Relaxed surfaces of Cu7Au6 (R-3m)

Miller indices refer to the conventional cell with roughly a = 5.0 Å, c = 27.1 Å. A slab's termination, or an adsorbate's site, needn't be the most stable one. Unless it was free, the lattice is the bulk crystal's, which may come from another functional.

A (0001) slab (12 Au and 14 Cu atoms), relaxed in RPBE:
26
Lattice="5.07 0 0 0 8.7815 0 0 0 23.1545" pbc="T T F"
Au 0 8.595 7.442
Au 2.535 7.266 7.489
Au 2.535 1.309 8.304
Au 0 5.779 8.415
Cu 1.278 3.551 9.198
Cu 3.792 3.551 9.198
Cu 0 1.419 9.543
Cu 2.535 5.705 9.581
Cu 1.267 7.969 9.766
Cu 3.803 7.969 9.766
Au 2.535 1.4 11.143
Au 0 5.96 11.343
Cu 0 3.153 11.38
Au 2.535 4.285 11.812
Cu 2.535 7.092 11.775
Au 0 0.064 12.011
Cu 1.268 2.276 13.388
Cu 3.802 2.276 13.388
Cu 2.535 0.045 13.611
Cu 0 4.54 13.573
Cu 1.257 6.694 13.957
Cu 3.813 6.694 13.957
Au 2.535 4.466 14.74
Au 0 0.154 14.85
Au 2.535 1.65 15.712
Au 0 2.979 15.666

A (0001) slab with H added as an adsorbate (12 Au, 14 Cu and 1 H atoms), relaxed in RPBE with the first 16 atoms held:
27
Lattice="5.07 0 0 0 8.7815 0 0 0 23.1545" pbc="T T F"
Au 2.535 7.266 6.239
Au 0 8.595 6.192
Au 2.535 1.309 7.054
Au 0 5.779 7.165
Cu 1.278 3.551 7.948
Cu 3.792 3.551 7.948
Cu 0 1.419 8.293
Cu 2.535 5.705 8.331
Cu 1.267 7.969 8.516
Cu 3.803 7.969 8.516
Au 2.535 1.4 9.893
Cu 0 3.153 10.13
Au 0 5.96 10.093
Cu 2.535 7.092 10.525
Au 2.535 4.285 10.562
Au 0 0.064 10.761
Cu 1.267 2.267 12.148
Cu 3.803 2.267 12.148
Cu 2.535 0.019 12.342
Cu 0 4.533 12.376
Cu 1.273 6.692 12.727
Cu 3.797 6.692 12.727
Au 2.535 4.369 13.52
H 0 5.907 13.512
Au 0 0.182 13.611
Au 2.535 1.571 14.472
Au 0 2.925 14.467

A (0001) slab with H added as an adsorbate (12 Au, 14 Cu and 1 H atoms), relaxed in RPBE with the first 16 atoms held:
27
Lattice="5.07 0 0 0 8.7815 0 0 0 23.1545" pbc="T T F"
Au 2.535 7.266 6.239
Au 0 8.595 6.192
Au 2.535 1.309 7.054
Au 0 5.779 7.165
Cu 1.278 3.551 7.948
Cu 3.792 3.551 7.948
Cu 0 1.419 8.293
Cu 2.535 5.705 8.331
Cu 1.267 7.969 8.516
Cu 3.803 7.969 8.516
Au 2.535 1.4 9.893
Cu 0 3.153 10.13
Au 0 5.96 10.093
Cu 2.535 7.092 10.525
Au 2.535 4.285 10.562
Au 0 0.064 10.761
Cu 1.264 2.237 12.148
Cu 3.806 2.237 12.148
Cu 2.535 0.018 12.331
Cu 0 4.512 12.323
Cu 1.267 6.665 12.722
Cu 3.803 6.665 12.722
Au 2.535 4.389 13.492
Au 0 0.154 13.702
H 0 7.051 13.847
Au 0 2.931 14.418
Au 2.535 1.576 14.468

A (0001) slab with H added as an adsorbate (12 Au, 14 Cu and 1 H atoms), relaxed in RPBE with the first 16 atoms held:
27
Lattice="5.07 0 0 0 8.7815 0 0 0 23.1545" pbc="T T F"
Au 2.535 7.266 6.239
Au 0 8.595 6.192
Au 2.535 1.309 7.054
Au 0 5.779 7.165
Cu 1.278 3.551 7.948
Cu 3.792 3.551 7.948
Cu 0 1.419 8.293
Cu 2.535 5.705 8.331
Cu 1.267 7.969 8.516
Cu 3.803 7.969 8.516
Au 2.535 1.4 9.893
Cu 0 3.153 10.13
Au 0 5.96 10.093
Cu 2.535 7.092 10.525
Au 2.535 4.285 10.562
Au 0 0.064 10.761
Cu 1.267 2.269 12.154
Cu 3.803 2.269 12.154
Cu 0 4.535 12.321
Cu 2.535 0.044 12.398
Cu 1.234 6.66 12.703
Cu 3.836 6.66 12.703
H 2.535 7.44 13.417
Au 2.535 4.403 13.516
Au 0 0.212 13.631
Au 0 3.024 14.442
Au 2.535 1.656 14.504

A (0001) slab with H added as an adsorbate (12 Au, 14 Cu and 1 H atoms), relaxed in RPBE with the first 16 atoms held:
27
Lattice="5.07 0 0 0 8.7815 0 0 0 23.1545" pbc="T T F"
Au 2.535 7.266 6.239
Au 0 8.595 6.192
Au 2.535 1.309 7.054
Au 0 5.779 7.165
Cu 1.278 3.551 7.948
Cu 3.792 3.551 7.948
Cu 0 1.419 8.293
Cu 2.535 5.705 8.331
Cu 1.267 7.969 8.516
Cu 3.803 7.969 8.516
Au 2.535 1.4 9.893
Cu 0 3.153 10.13
Au 0 5.96 10.093
Cu 2.535 7.092 10.525
Au 2.535 4.285 10.562
Au 0 0.064 10.761
Cu 1.233 2.298 12.147
Cu 3.77 2.263 12.15
Cu 2.454 0.049 12.347
Cu 4.886 4.542 12.326
Cu 1.139 6.72 12.628
Cu 3.71 6.716 12.759
Au 5.006 0.185 13.604
Au 2.4 4.537 13.557
Au 2.551 1.584 14.46
Au 5.041 2.991 14.489
H 1.098 4.312 14.83

A (0001) slab with S added as an adsorbate (12 Au, 14 Cu and 1 S atoms), relaxed in RPBE with the first 16 atoms held:
27
Lattice="5.07 0 0 0 8.7815 0 0 0 23.1545" pbc="T T F"
Au 2.535 7.266 6.239
Au 0 8.595 6.192
Au 2.535 1.309 7.054
Au 0 5.779 7.165
Cu 1.278 3.551 7.948
Cu 3.792 3.551 7.948
Cu 0 1.419 8.293
Cu 2.535 5.705 8.331
Cu 1.267 7.969 8.516
Cu 3.803 7.969 8.516
Au 2.535 1.4 9.893
Cu 0 3.153 10.13
Au 0 5.96 10.093
Cu 2.535 7.092 10.525
Au 2.535 4.285 10.562
Au 0 0.064 10.761
Cu 1.277 2.243 12.137
Cu 3.811 2.242 12.137
Cu 2.541 0.031 12.311
Cu 0.023 4.488 12.31
Cu 1.304 6.722 12.816
Cu 3.789 6.724 12.78
Au 2.554 4.325 13.438
Au 0.011 0.234 13.622
S 5.057 5.686 14.38
Au 2.548 1.55 14.483
Au 0.015 2.91 14.509

A (0001) slab with S added as an adsorbate (12 Au, 14 Cu and 1 S atoms), relaxed in RPBE with the first 16 atoms held:
27
Lattice="5.07 0 0 0 8.7815 0 0 0 23.1545" pbc="T T F"
Au 2.535 7.266 6.239
Au 0 8.595 6.192
Au 2.535 1.309 7.054
Au 0 5.779 7.165
Cu 1.278 3.551 7.948
Cu 3.792 3.551 7.948
Cu 0 1.419 8.293
Cu 2.535 5.705 8.331
Cu 1.267 7.969 8.516
Cu 3.803 7.969 8.516
Au 2.535 1.4 9.893
Cu 0 3.153 10.13
Au 0 5.96 10.093
Cu 2.535 7.092 10.525
Au 2.535 4.285 10.562
Au 0 0.064 10.761
Cu 1.255 2.213 12.156
Cu 3.808 2.213 12.157
Cu 2.534 0.011 12.316
Cu 5.062 4.468 12.327
Cu 1.307 6.619 12.666
Cu 3.75 6.616 12.676
Au 2.526 4.309 13.483
Au 5.066 0.157 13.719
Au 2.531 1.565 14.474
Au 5.066 2.899 14.466
S 5.069 6.569 14.475
